Relaxed structures from a DFT study of a Si dangling bond (backed by two Si and one O) near the interface of HfO2/SiO2 on Si(001)

They can include metastable forms and reference structures, such as a clean host or a free molecule. Learned potentials proposed many of the starting structures, and made any amorphous part.

A reaction's end (H6Hf33O131Si122), relaxed in r2SCAN:
292
Lattice="10.8885 0 0 0 10.8885 0 1.0762 -0.3654 37.9438" pbc="T T T"
O 2.868 2.726 0.133
O 8.332 8.109 0.184
Si 9.475 9.265 0.242
Si 4.048 3.851 0.269
Si 1.604 1.73 0.404
Si 2.019 7.046 0.357
Si 4.119 9.385 0.401
Si 7.213 6.968 0.478
Si 7.526 1.795 0.55
Si 9.198 3.576 0.587
Si 0.258 8.147 1.524
Si 2.842 0.049 1.598
Si 5.691 2.779 1.636
Si 8.502 0.018 1.697
Si 3.046 5.462 1.702
Si 5.649 8.194 1.728
Si 0.117 2.764 1.84
Si 8.324 5.382 1.78
Si 4.289 1.376 2.96
Si 9.802 6.793 2.98
Si 1.546 9.528 2.983
Si 7.052 9.572 3.03
Si 6.944 4.101 3.144
Si 1.579 4.157 3.055
Si 4.359 6.802 3.113
Si 9.8 1.292 3.179
Si 5.648 0.026 4.369
Si 2.947 2.737 4.361
Si 8.367 2.704 4.427
Si 0.232 5.489 4.425
Si 2.93 8.187 4.372
Si 8.422 8.165 4.353
Si 5.663 5.466 4.52
Si 0.275 10.835 4.479
Si 1.625 1.371 5.775
Si 6.999 1.361 5.771
Si 4.269 4.08 5.789
Si 9.753 4.09 5.762
Si 1.586 6.843 5.771
Si 7.077 6.835 5.791
Si 4.304 9.541 5.75
Si 9.753 9.496 5.783
Si 2.971 0.017 7.147
Si 8.38 -0.005 7.104
Si 0.234 2.727 7.121
Si 5.655 2.729 7.127
Si 2.929 5.47 7.125
Si 5.681 8.19 7.127
Si 8.412 5.448 7.151
Si 0.224 8.158 7.152
Si 4.334 1.378 8.514
Si 9.737 1.359 8.467
Si 1.581 4.113 8.485
Si 7.019 4.081 8.487
Si 4.314 6.807 8.484
Si 9.763 6.806 8.528
Si 1.59 9.527 8.488
Si 7.046 9.544 8.498
Si 11.078 -0.023 9.822
Si 8.368 2.706 9.843
Si 2.977 2.782 9.831
Si 2.971 8.18 9.848
Si 5.713 0.026 9.863
Si 5.67 5.444 9.855
Si 11.117 5.442 9.879
Si 8.387 8.174 9.873
Si 1.585 1.376 11.069
Si 9.702 4.082 11.192
Si 1.605 6.822 11.211
Si 7.011 6.811 11.222
Si 4.372 9.536 11.194
Si 7.048 1.36 11.283
Si 4.341 4.102 11.268
Si 9.727 9.534 11.262
Si 2.987 0.083 12.408
Si 11.083 2.653 12.426
Si 2.987 5.516 12.596
Si 8.358 5.454 12.581
Si 5.701 8.182 12.627
Si 11.129 8.171 12.578
Si 8.352 -0.039 12.692
Si 5.704 2.731 12.661
Si 1.552 4.042 13.699
Si 1.684 9.605 13.755
Si 4.303 1.315 13.935
Si 9.809 1.323 13.923
Si 9.757 6.809 13.933
Si 7.035 4.117 14.047
Si 4.277 6.916 14.042
Si 7.029 9.478 14.153
Si 2.647 2.528 15.06
Si 10.967 5.178 15.072
Si 0.582 0.194 15.17
Si 8.759 2.959 15.196
Si 3.3 8.767 15.219
Si 5.116 10.392 15.235
Si 5.867 5.773 15.32
Si 8.269 7.843 15.462
O 1.592 1.401 15.605
O 9.876 4.078 15.677
O 7.08 6.771 15.777
H 0.88 5.801 16.15
O 3.066 3.349 16.398
O 8.234 2.166 16.527
H 5.383 -0.079 16.649
O 11.239 10.28 16.592
O 5.103 5.446 16.723
O 2.528 8.663 16.706
O 8.947 8.11 16.943
Si 1.311 9.373 17.545
O 6.498 3.571 17.79
Si 7.88 2.747 18
Si 2.612 3.379 17.953
O 10.081 5.933 17.973
O 1.092 3.975 18.099
Si 5.333 4.649 18.105
Si 9.813 7.516 18.195
O 11.252 8.265 18.236
O 2.714 1.877 18.532
O 9.237 3.512 18.491
O 3.854 4.195 18.631
Si 10.525 4.517 18.654
H 5.015 9.28 18.669
O 2.041 10.23 18.727
O 7.445 1.588 19.007
O 5.983 5.537 19.286
O 4.661 8.687 19.347
H 3.705 8.85 19.386
Si 2.119 0.771 19.534
O 9.024 7.748 19.614
O 0.624 1.299 19.889
O 6.748 10.133 19.967
O 10.723 4.775 20.224
Si 7.583 0.597 20.267
O 9.184 0.325 20.4
Si 6.362 5.182 20.821
O 2.992 0.578 20.868
Si 10.437 1.073 21.054
O 7.813 4.547 21.116
Si 9.158 8.009 21.218
Hf 5.905 8.814 21.196
O 5.255 4.142 21.428
O 6.302 6.658 21.511
O 10.311 8.984 21.615
O 7.13 1.238 21.669
O 3.236 5.76 21.678
Hf 9.712 4.493 21.839
O 10.064 2.448 21.902
O 4.128 8.235 22.024
O 7.782 8.554 21.981
O 9.302 6.6 22.073
O 1.531 7.707 22.143
O 2.822 3.139 22.16
Si 3.866 4.355 22.195
O 11.078 0.303 22.327
Si 2.977 7.166 22.42
O 5.365 10.293 22.532
Hf 3.14 1.03 22.808
Hf 0.667 9.242 23.131
O 11.288 4.839 23.151
Hf 7.54 6.65 23.309
O 2.553 9.965 23.297
Hf 6.562 0.844 23.521
O 4.892 1.964 23.572
O 1.588 1.823 23.759
O 6.456 5.007 23.82
O 3.827 4.582 23.854
O 8.848 4.867 23.938
Hf 10.429 1.548 23.959
O 8.407 1.987 24.011
O 3.298 7.166 24.084
O 5.858 7.593 24.088
Hf 4.44 9.174 24.093
Hf 1.828 3.836 24.188
Hf 10.403 6.04 24.735
O 11.44 7.829 24.66
O 10.612 10.602 24.723
O 8.695 7.448 24.779
O 6.211 10.136 24.863
O 3.706 0.349 25.042
Hf 7.497 3.606 25.007
Hf 5.024 5.906 25.001
O 10.98 3.078 25.262
O 6.566 1.662 25.533
O 1.348 5.479 25.487
Hf 4.528 2.199 25.715
O 2.704 3.017 25.912
O 5.578 4.002 25.933
Hf 2.139 7.314 26.012
O 3.693 8.777 26.006
O 6.682 6.26 26.341
O 3.741 6.015 26.521
O 8.585 9.765 26.514
O 9.754 5.991 26.607
Hf 6.801 -0.247 26.735
O 1.437 0.772 26.836
Hf 8.274 7.58 26.777
Hf 10.504 10.416 26.782
O 7.98 3.748 26.905
O 1.261 9.116 26.863
Hf 3.006 10.471 26.885
O 9.91 1.447 27.028
Hf 0.926 2.712 27.16
O 4.676 0.884 27.343
O 6.471 8.818 27.548
Hf 6.495 4.906 27.901
O 9.956 7.939 28.013
O 1.934 6.906 28.079
O 7.249 1.122 28.179
O 10.371 3.908 28.201
O 2.221 3.793 28.327
Hf 8.859 2.485 28.37
O 4.888 3.661 28.461
Hf 3.365 5.471 28.5
O 8.006 6.164 28.56
Hf 9.936 5.851 28.747
O 5.211 6.385 28.855
O 2.759 9.72 28.851
O 10.602 10.331 28.867
Hf 11.706 8.508 28.968
Hf 5.582 1.865 29.2
O 0.914 1.861 29.343
O 7.285 3.456 29.403
Hf 5.751 8.329 29.382
O 5.391 10.484 29.66
O 3.711 1.501 29.894
O 11.049 6.935 30.11
Hf 2.344 2.966 30.201
O 9.264 1.871 30.267
O 2.892 5.107 30.388
O 7.368 8.212 30.361
Hf 3.581 10.357 30.511
Hf 10.885 0.486 30.577
O 9.525 4.656 30.741
O 4.386 8.467 30.882
O 0.917 9.358 30.876
O 5.84 2.488 31.236
Hf 7.916 3.236 31.389
O 1.93 0.854 31.603
O 1.043 3.68 31.656
Si 7.699 8.402 31.931
Si 10.565 4.498 31.958
O 3.493 3.374 32.071
O 7.06 4.919 32.072
Hf 11.154 7.862 32.127
O 9.161 7.841 32.194
O 9.871 0.083 32.271
O 2.383 7.205 32.255
O 7.449 9.948 32.314
Si 4.821 2.588 32.51
Hf 2.502 5.177 32.459
O 7.802 1.702 32.63
O 11.223 5.81 32.619
O 6.49 7.583 32.746
O 3.193 9.83 32.694
Si 8.4 0.24 32.919
O 4.246 1.108 32.887
O 4.714 5.938 32.943
Hf 4.044 7.948 32.947
Si 2.732 0.468 32.989
O 9.751 3.587 33.066
Si 6.364 5.932 33.086
O 5.435 3.304 33.842
O 11.189 8.712 33.92
O 1.914 0.772 34.313
O 2.426 5.194 34.423
O 8.258 0.06 34.544
O 7.178 5.832 34.5
Si 9.974 3.434 34.724
O 3.405 7.616 34.81
O 11.499 2.878 35.068
O 9.25 7.463 35.236
O 3.48 2.533 35.327
O 8.779 2.508 35.258
O 9.63 4.909 35.279
Si 1.948 1.951 35.437
Si 5.107 2.789 35.368
Si 2.434 6.452 35.435
Si 10.748 8.134 35.351
O 6.192 1.561 35.522
Si 8.477 6.056 35.463
Si 7.806 1.236 35.554
O 11.815 6.979 35.731
O 5.439 3.801 36.608
O 10.802 9.223 36.59
O 1.86 1.264 36.904
O 2.869 5.887 36.9
O 7.859 5.992 36.967
O 8.155 0.774 37.055
H 5.846 9.592 37.136
H 10.765 3.638 37.205
O 4.115 7.883 37.869

A reaction's end (H6Hf33O131Si122), relaxed in r2SCAN:
292
Lattice="10.8885 0 0 0 10.8885 0 1.0762 -0.3654 37.9438" pbc="T T T"
O 2.835 2.72 0.133
O 8.298 8.103 0.184
Si 9.444 9.257 0.241
Si 4.016 3.844 0.268
Si 1.573 1.723 0.403
Si 1.987 7.037 0.356
Si 4.086 9.378 0.399
Si 7.494 1.787 0.549
Si 7.181 6.96 0.477
Si 9.166 3.569 0.586
Si 0.225 8.138 1.523
Si 2.809 0.042 1.597
Si 5.658 2.771 1.635
Si 8.469 0.01 1.696
Si 3.013 5.454 1.702
Si 5.616 8.186 1.725
Si 0.083 2.756 1.839
Si 8.291 5.375 1.779
Si 4.255 1.368 2.958
Si 9.767 6.785 2.979
Si 1.512 9.521 2.982
Si 7.017 9.565 3.028
Si 6.91 4.094 3.142
Si 1.544 4.15 3.053
Si 4.325 6.795 3.111
Si 9.766 1.286 3.178
Si 5.612 0.018 4.367
Si 2.912 2.73 4.359
Si 8.332 2.697 4.425
Si 0.197 5.482 4.424
Si 2.895 8.18 4.37
Si 8.386 8.158 4.351
Si 5.628 5.459 4.518
Si 0.24 10.828 4.477
Si 4.268 9.534 5.748
Si 1.589 1.364 5.773
Si 6.963 1.354 5.768
Si 4.233 4.073 5.787
Si 9.716 4.083 5.76
Si 1.55 6.837 5.768
Si 7.04 6.829 5.789
Si 9.717 9.49 5.78
Si 2.934 0.01 7.145
Si 8.344 -0.012 7.101
Si 5.618 2.722 7.124
Si 11.085 2.72 7.119
Si 8.375 5.442 7.149
Si 2.891 5.463 7.122
Si 5.644 8.183 7.125
Si 11.075 8.151 7.15
Si 4.296 1.372 8.511
Si 9.698 1.353 8.465
Si 1.543 4.107 8.482
Si 6.981 4.075 8.485
Si 4.276 6.801 8.481
Si 9.725 6.799 8.525
Si 1.552 9.521 8.486
Si 7.009 9.539 8.495
Si 11.039 -0.029 9.819
Si 8.328 2.7 9.841
Si 2.938 2.776 9.827
Si 2.931 8.172 9.846
Si 5.675 0.019 9.86
Si 5.631 5.437 9.852
Si 11.077 5.435 9.877
Si 8.348 8.167 9.869
Si 1.545 1.372 11.066
Si 9.662 4.076 11.19
Si 1.564 6.815 11.21
Si 6.97 6.805 11.218
Si 4.334 9.529 11.189
Si 7.007 1.355 11.28
Si 4.3 4.097 11.266
Si 9.687 9.528 11.258
Si 2.948 0.078 12.398
Si 11.043 2.648 12.424
Si 8.317 5.45 12.577
Si 2.945 5.507 12.595
Si 5.66 8.174 12.624
Si 11.088 8.167 12.575
Si 8.311 -0.044 12.686
Si 5.66 2.725 12.659
Si 1.511 4.034 13.702
Si 1.647 9.602 13.744
Si 4.26 1.305 13.93
Si 9.768 1.316 13.919
Si 9.714 6.804 13.932
Si 6.993 4.112 14.044
Si 4.229 6.913 14.04
Si 6.985 9.476 14.146
Si 2.603 2.513 15.061
Si 10.924 5.174 15.071
Si 0.538 0.18 15.164
Si 8.717 2.953 15.191
Si 3.253 8.765 15.22
Si 5.074 10.388 15.234
Si 5.823 5.77 15.314
Si 8.223 7.843 15.455
O 1.546 1.389 15.609
O 9.832 4.073 15.674
O 7.022 6.781 15.782
H 0.83 5.8 16.151
O 3.033 3.333 16.399
O 8.188 2.164 16.524
H 5.351 -0.079 16.642
O 11.18 10.244 16.564
O 5.072 5.447 16.735
O 2.473 8.651 16.692
O 8.883 8.106 16.946
Si 1.266 9.364 17.542
O 6.477 3.575 17.814
Si 2.563 3.369 17.949
Si 7.86 2.739 18.002
O 10.021 5.928 17.976
O 1.055 3.989 18.082
Si 5.285 4.615 18.095
Si 9.765 7.514 18.19
O 11.202 8.253 18.227
O 2.656 1.883 18.547
O 9.216 3.501 18.484
H 5.632 8.562 18.538
O 3.814 4.18 18.63
Si 10.491 4.518 18.651
O 1.942 10.261 18.701
O 7.417 1.591 19.012
H 5.474 7.085 19.147
O 5.912 5.54 19.291
O 5.276 8.054 19.278
Si 2.052 0.763 19.532
O 8.963 7.751 19.607
O 11.447 1.302 19.897
O 6.651 10.185 20.003
O 10.699 4.769 20.221
Si 7.521 0.627 20.294
O 9.114 0.312 20.436
Si 6.354 5.149 20.837
O 2.921 0.583 20.872
Si 10.383 1.06 21.065
O 7.8 4.497 21.058
Si 9.131 7.997 21.212
Hf 5.913 8.807 21.214
O 5.237 4.118 21.424
O 6.316 6.626 21.514
O 10.3 8.952 21.599
O 7.079 1.29 21.686
O 3.248 5.766 21.664
Hf 9.692 4.48 21.837
O 10.028 2.439 21.916
O 4.128 8.242 22.018
O 7.767 8.561 21.996
O 9.254 6.582 22.055
O 1.521 7.697 22.147
O 2.8 3.142 22.163
Si 3.848 4.354 22.195
O 11.018 0.282 22.336
Si 2.975 7.172 22.407
O 5.291 10.341 22.549
Hf 3.134 1.014 22.798
O 11.267 4.83 23.145
Hf 11.536 9.228 23.127
Hf 7.527 6.648 23.333
O 2.525 9.96 23.307
Hf 6.52 0.851 23.534
O 4.861 1.988 23.596
O 1.567 1.803 23.746
O 6.437 5.001 23.812
O 3.803 4.589 23.85
O 8.827 4.864 23.937
Hf 10.406 1.532 23.968
O 8.386 1.979 24.027
O 3.29 7.169 24.077
O 5.844 7.594 24.081
Hf 4.418 9.181 24.097
Hf 1.81 3.817 24.176
Hf 10.393 6.024 24.742
O 11.424 7.815 24.659
O 10.596 10.586 24.731
O 8.693 7.446 24.785
O 6.205 10.125 24.862
Hf 7.476 3.599 25.009
Hf 5.004 5.905 24.994
O 3.7 0.336 25.052
O 10.964 3.072 25.258
O 6.541 1.655 25.545
O 1.338 5.468 25.481
Hf 4.505 2.196 25.73
O 2.68 3.009 25.906
O 5.559 4.001 25.929
Hf 2.124 7.306 26.007
O 3.676 8.767 26.012
O 6.671 6.251 26.331
O 3.727 6.009 26.518
O 8.568 9.755 26.523
O 9.741 5.978 26.611
Hf 6.783 -0.258 26.736
O 1.421 0.764 26.838
Hf 8.26 7.573 26.783
Hf 10.487 10.406 26.785
O 7.962 3.738 26.905
O 1.243 9.106 26.865
Hf 2.988 10.46 26.889
O 9.893 1.44 27.025
Hf 0.906 2.704 27.157
O 4.657 0.87 27.353
O 6.451 8.806 27.549
Hf 6.476 4.897 27.895
O 9.938 7.927 28.018
O 1.915 6.894 28.076
O 7.233 1.11 28.183
O 10.352 3.897 28.202
O 2.203 3.78 28.324
Hf 8.84 2.474 28.371
O 4.871 3.644 28.448
Hf 3.344 5.46 28.496
O 7.986 6.155 28.557
Hf 9.917 5.838 28.751
O 5.191 6.372 28.852
O 2.74 9.707 28.854
O 10.584 10.32 28.87
Hf 11.689 8.497 28.97
Hf 5.563 1.853 29.2
O 0.892 1.851 29.345
O 7.264 3.448 29.401
Hf 5.729 8.317 29.382
O 5.372 10.472 29.665
O 3.692 1.491 29.897
O 11.033 6.923 30.112
Hf 2.323 2.954 30.201
O 9.243 1.862 30.269
O 2.875 5.096 30.385
O 7.346 8.199 30.361
Hf 3.562 10.346 30.513
Hf 10.864 0.475 30.579
O 9.503 4.648 30.74
O 4.365 8.454 30.882
O 0.896 9.348 30.878
O 5.818 2.482 31.235
Hf 7.893 3.226 31.388
O 1.909 0.844 31.604
O 1.021 3.673 31.654
Si 7.677 8.391 31.93
Si 10.543 4.489 31.957
O 3.469 3.363 32.072
O 7.038 4.91 32.071
Hf 11.132 7.852 32.128
O 9.139 7.83 32.193
O 9.849 0.074 32.273
O 2.36 7.195 32.254
O 7.428 9.937 32.312
Si 4.798 2.579 32.509
Hf 2.48 5.168 32.457
O 7.778 1.693 32.628
O 11.201 5.8 32.62
O 6.468 7.573 32.746
O 3.173 9.821 32.695
Si 8.377 0.231 32.917
O 4.225 1.099 32.888
O 4.691 5.928 32.942
Hf 4.022 7.937 32.947
Si 2.711 0.458 32.99
O 9.727 3.577 33.064
Si 6.341 5.922 33.085
O 5.411 3.296 33.842
O 11.165 8.703 33.921
O 1.891 0.762 34.313
O 2.402 5.184 34.421
O 8.232 0.051 34.543
O 7.153 5.822 34.5
Si 9.948 3.425 34.722
O 3.382 7.605 34.81
O 11.474 2.869 35.066
O 9.225 7.453 35.235
O 3.454 2.524 35.327
O 8.754 2.498 35.256
O 9.605 4.899 35.278
Si 1.922 1.942 35.435
Si 5.081 2.781 35.368
Si 2.409 6.442 35.433
Si 10.723 8.124 35.351
O 6.165 1.553 35.521
Si 8.452 6.046 35.462
Si 7.779 1.227 35.552
O 11.79 6.97 35.73
O 5.41 3.792 36.608
O 10.774 9.213 36.59
O 1.831 1.256 36.903
O 2.841 5.876 36.899
O 7.832 5.983 36.965
O 8.127 0.766 37.053
H 5.812 9.585 37.134
H 10.733 3.631 37.204
O 4.08 7.876 37.868

A reaction's end (H6Hf33O131Si122), relaxed in r2SCAN:
292
Lattice="10.8885 0 0 0 10.8885 0 1.0762 -0.3654 37.9438" pbc="T T T"
O 2.835 2.713 0.121
O 8.297 8.096 0.176
Si 9.44 9.252 0.245
Si 4.013 3.839 0.269
Si 1.571 1.717 0.399
Si 1.982 7.03 0.357
Si 4.082 9.369 0.395
Si 7.491 1.782 0.548
Si 7.179 6.955 0.477
Si 9.162 3.561 0.583
Si 0.221 8.13 1.522
Si 2.805 0.033 1.59
Si 5.654 2.763 1.633
Si 8.463 0.003 1.694
Si 3.008 5.446 1.701
Si 5.611 8.178 1.722
Si 0.081 2.747 1.834
Si 8.287 5.366 1.775
Si 4.251 1.358 2.953
Si 1.541 4.139 3.049
Si 9.764 6.775 2.975
Si 1.509 9.512 2.978
Si 7.013 9.555 3.025
Si 6.907 4.084 3.139
Si 4.322 6.786 3.109
Si 9.763 1.276 3.174
Si 8.382 8.146 4.347
Si 5.607 0.007 4.362
Si 2.908 2.718 4.354
Si 8.328 2.686 4.421
Si 0.193 5.469 4.417
Si 2.891 8.17 4.366
Si 5.624 5.447 4.514
Si 0.235 10.817 4.474
Si 4.264 9.523 5.743
Si 6.959 1.341 5.762
Si 1.587 1.352 5.768
Si 4.229 4.06 5.782
Si 9.714 4.071 5.754
Si 1.546 6.822 5.761
Si 7.037 6.817 5.784
Si 9.713 9.476 5.775
Si 2.931 -0.002 7.14
Si 8.337 -0.028 7.094
Si 5.614 2.707 7.119
Si 11.082 2.707 7.112
Si 2.886 5.449 7.115
Si 8.373 5.428 7.141
Si 11.07 8.133 7.141
Si 5.639 8.17 7.118
Si 9.696 1.336 8.452
Si 4.293 1.357 8.509
Si 1.54 4.092 8.477
Si 6.98 4.059 8.474
Si 4.271 6.788 8.471
Si 9.72 6.785 8.521
Si 1.55 9.501 8.472
Si 7.002 9.524 8.49
Si 11.034 -0.054 9.799
Si 8.325 2.679 9.828
Si 2.934 2.762 9.824
Si 5.628 5.423 9.833
Si 2.929 8.16 9.839
Si 5.668 0.001 9.86
Si 11.074 5.42 9.87
Si 8.341 8.153 9.865
Si 1.542 1.338 11.043
Si 9.659 4.052 11.175
Si 1.56 6.804 11.199
Si 6.958 6.789 11.207
Si 4.327 9.511 11.194
Si 9.686 9.513 11.248
Si 7.009 1.335 11.274
Si 4.306 4.088 11.253
Si 2.937 0.06 12.402
Si 11.036 2.604 12.396
Si 5.663 2.709 12.645
Si 8.303 5.423 12.553
Si 2.952 5.502 12.578
Si 11.079 8.149 12.566
Si 5.65 8.15 12.628
Si 8.312 -0.066 12.686
Si 1.531 3.986 13.632
Si 1.635 9.591 13.757
Si 4.265 1.296 13.917
Si 9.761 1.304 13.922
Si 9.686 6.769 13.907
Si 6.988 4.099 14.031
Si 4.212 6.904 14.055
Si 6.981 9.454 14.145
Si 10.959 5.127 14.986
Si 2.622 2.518 15.052
Si 0.54 0.193 15.181
Si 8.722 2.959 15.185
Si 3.261 8.778 15.241
Si 5.083 10.391 15.23
Si 5.808 5.743 15.31
Si 8.204 7.808 15.455
O 1.553 1.404 15.586
H 0.573 7.76 15.607
H 10.933 8.276 15.64
O 9.867 4.065 15.652
O 7.02 6.738 15.775
O 1.172 5.759 16.032
O 3.038 3.314 16.406
O 8.182 2.19 16.526
H 5.364 -0.059 16.628
O 11.204 10.331 16.632
O 5.069 5.4 16.722
O 2.51 8.722 16.737
H 0.86 6.136 16.86
O 8.874 8.069 16.954
Si 1.278 9.404 17.576
O 6.445 3.549 17.873
Si 7.833 2.728 18.011
Si 2.571 3.363 17.953
O 10.101 5.934 17.983
O 1.044 3.932 18.136
Si 5.28 4.643 18.122
Si 9.766 7.519 18.204
O 11.2 8.274 18.235
O 9.182 3.512 18.507
O 2.678 1.875 18.559
O 3.798 4.2 18.642
Si 10.486 4.489 18.672
O 1.941 10.254 18.778
O 7.425 1.524 18.983
O 5.92 5.564 19.294
Si 2.062 0.78 19.557
O 8.981 7.727 19.632
O 0.566 1.322 19.918
O 6.655 10.084 19.986
O 10.684 4.769 20.238
Si 7.52 0.558 20.261
O 9.121 0.278 20.426
Si 6.353 5.195 20.813
O 2.934 0.615 20.9
Si 10.374 1.053 21.063
O 7.797 4.541 21.096
Si 9.173 7.996 21.229
Hf 5.973 8.816 21.314
O 5.251 4.163 21.446
O 6.351 6.673 21.507
O 10.341 8.964 21.58
O 7.071 1.213 21.66
O 3.226 5.77 21.666
Hf 9.682 4.473 21.848
O 10.003 2.43 21.912
O 4.121 8.245 21.887
O 9.296 6.591 22.089
O 1.522 7.708 22.15
O 7.831 8.579 22.052
O 2.816 3.158 22.188
Si 3.858 4.378 22.203
O 11.015 0.29 22.344
Si 2.986 7.198 22.372
O 5.371 10.289 22.581
Hf 3.124 1.05 22.815
Hf 0.664 9.244 23.124
O 11.263 4.827 23.154
Hf 7.551 6.648 23.334
O 2.555 9.965 23.295
Hf 6.554 0.86 23.545
O 4.883 1.976 23.594
O 1.556 1.823 23.746
O 6.441 5.02 23.822
O 3.809 4.618 23.859
Hf 10.405 1.547 23.968
O 8.379 1.995 24.015
O 8.83 4.874 23.954
O 3.317 7.22 24.048
O 5.852 7.627 24.042
Hf 4.41 9.203 24.125
Hf 1.815 3.839 24.182
Hf 10.399 6.043 24.738
O 11.432 7.837 24.66
O 10.602 10.606 24.736
O 8.698 7.46 24.791
O 6.191 10.156 24.896
Hf 7.473 3.617 25.017
Hf 5.012 5.936 24.988
O 3.688 0.351 25.056
O 10.967 3.085 25.265
O 1.349 5.491 25.474
O 6.554 1.679 25.557
Hf 4.517 2.21 25.733
O 2.689 3.018 25.904
O 5.559 4.022 25.931
Hf 2.128 7.326 26.009
O 3.688 8.783 26.029
O 6.67 6.277 26.327
O 3.73 6.033 26.509
O 8.571 9.773 26.526
O 9.757 5.999 26.611
Hf 6.787 -0.241 26.762
O 1.424 0.78 26.845
Hf 8.266 7.591 26.787
Hf 10.49 10.424 26.79
O 7.966 3.763 26.909
O 1.25 9.124 26.868
Hf 2.989 10.48 26.904
O 9.892 1.456 27.031
Hf 0.907 2.719 27.16
O 4.662 0.889 27.355
O 6.463 8.817 27.558
Hf 6.478 4.918 27.894
O 9.942 7.948 28.022
O 1.917 6.91 28.071
O 7.237 1.133 28.196
O 10.358 3.916 28.204
O 2.209 3.795 28.319
Hf 8.845 2.497 28.378
O 4.874 3.663 28.447
Hf 3.345 5.475 28.491
O 7.991 6.175 28.551
Hf 9.922 5.856 28.752
O 5.192 6.387 28.848
O 2.74 9.726 28.864
O 10.589 10.337 28.872
Hf 11.691 8.514 28.976
Hf 5.567 1.879 29.206
O 0.894 1.868 29.344
O 7.267 3.471 29.404
Hf 5.732 8.328 29.388
O 5.378 10.485 29.661
O 3.696 1.508 29.895
O 11.039 6.936 30.11
Hf 2.325 2.971 30.198
O 9.249 1.883 30.272
O 2.877 5.112 30.378
O 7.347 8.2 30.366
Hf 3.574 10.364 30.52
Hf 10.868 0.491 30.583
O 9.504 4.667 30.737
O 4.369 8.47 30.885
O 0.89 9.362 30.883
O 5.818 2.501 31.235
Hf 7.897 3.244 31.394
O 1.911 0.857 31.6
O 1.022 3.688 31.648
Si 7.677 8.401 31.935
Si 10.543 4.504 31.955
O 3.469 3.378 32.067
O 7.037 4.927 32.068
Hf 11.131 7.866 32.135
O 9.139 7.84 32.196
O 9.847 0.089 32.27
O 2.361 7.21 32.254
O 7.428 9.949 32.303
Si 4.797 2.595 32.509
Hf 2.481 5.183 32.456
O 7.775 1.703 32.622
O 11.202 5.814 32.62
O 3.174 9.834 32.695
O 6.467 7.588 32.753
Si 8.374 0.242 32.914
O 4.225 1.111 32.876
O 4.689 5.941 32.938
Si 2.711 0.472 32.988
Hf 4.021 7.95 32.955
O 9.724 3.589 33.057
Si 6.339 5.934 33.087
O 5.409 3.309 33.842
O 11.161 8.716 33.924
O 1.887 0.771 34.308
O 2.402 5.191 34.416
O 8.228 0.058 34.537
O 7.15 5.828 34.499
Si 9.946 3.432 34.719
O 3.378 7.611 34.811
O 11.472 2.876 35.057
O 8.75 2.504 35.246
O 9.221 7.459 35.231
O 3.451 2.532 35.318
O 9.603 4.907 35.271
Si 1.919 1.95 35.433
Si 5.079 2.788 35.368
Si 2.405 6.445 35.435
Si 10.718 8.13 35.353
Si 7.776 1.233 35.549
O 6.162 1.558 35.513
Si 8.449 6.052 35.463
O 11.786 6.972 35.721
O 5.408 3.796 36.608
O 10.772 9.215 36.593
O 1.829 1.259 36.896
O 2.833 5.873 36.896
O 8.126 0.768 37.047
O 7.829 5.982 36.962
H 5.808 9.574 37.128
H 10.723 3.619 37.198
O 4.077 7.867 37.862
